Relaxed crystal structures

VO(SO4) (Pnma), relaxed in r2SCAN+rVV10:
{"group": "Pnma", "cell": {"a": 7.222, "b": 6.276, "c": 7.073}, "sites": [["V", "4c", 0.1597, 0.25, 0.2367], ["S", "4c", 0.3764, 0.25, 0.635], ["O", "4c", 0.0476, 0.25, 0.9794], ["O", "4c", 0.2099, 0.25, 0.5144], ["O", "4c", 0.3753, 0.25, 0.1776], ["O", "8d", 0.1243, 0.5633, 0.2608]]}

PaVO5 (C2/c), relaxed in r2SCAN+rVV10:
{"group": "C2/c", "cell": {"a": 8.365, "b": 7.669, "c": 8.074, "beta": 120.12}, "sites": [["Pa", "4a", 0, 0, 0], ["V", "4e", 0, 0.4052, 0.25], ["O", "4e", 0, 0.929, 0.25], ["O", "8f", -0.0216, 0.2755, 0.0673], ["O", "8f", 0.196, 0.5272, 0.3352]]}

PaVO5 (Pbcm), relaxed in r2SCAN+rVV10:
{"group": "Pbcm", "cell": {"a": 4.175, "b": 12.333, "c": 7.253}, "sites": [["Pa", "4d", -0.0204, 0.0302, 0.25], ["V", "4c", 0.1252, 0.25, 0], ["O", "4d", 0.4815, 0.0275, 0.25], ["O", "4d", 0.0332, 0.2172, 0.25], ["O", "8e", 0.0218, 0.1047, 0.9592], ["O", "4c", 0.5044, 0.25, 0]]}
